Relaxed crystal structures

LaMn4Th3N8 (P4/mmm), relaxed in r2SCAN:
{"group": "P4/mmm", "cell": {"a": 7.821, "c": 3.446}, "sites": [["La", "1b", 0, 0, 0.5], ["Th", "1d", 0.5, 0.5, 0.5], ["Th", "2e", 0, 0.5, 0.5], ["Mn", "4j", 0.2486, 0.2486, 0], ["N", "4l", 0.2584, 0, 0], ["N", "4n", 0.2525, 0.5, 0]]}

YMn4Th3N8 (P4/mmm), relaxed in r2SCAN:
{"group": "P4/mmm", "cell": {"a": 7.776, "c": 3.389}, "sites": [["Y", "1b", 0, 0, 0.5], ["Th", "1d", 0.5, 0.5, 0.5], ["Th", "2e", 0, 0.5, 0.5], ["Mn", "4j", 0.2462, 0.2462, 0], ["N", "4l", 0.2502, 0, 0], ["N", "4n", 0.2503, 0.5, 0]]}
